Relaxed crystal structures

Mg2SiO4 (Pnma), no spin, relaxed in r2SCAN:
{"group": "Pbnm", "cell": {"a": 4.752, "b": 10.185, "c": 5.975}, "sites": [["Mg", "4a", 0, 0, 0], ["Mg", "4c", 0.9913, 0.2768, 0.25], ["Si", "4c", 0.4259, 0.0938, 0.25], ["O", "4c", 0.766, 0.0915, 0.25], ["O", "4c", 0.222, 0.4465, 0.25], ["O", "8d", 0.2765, 0.163, 0.0326]]}
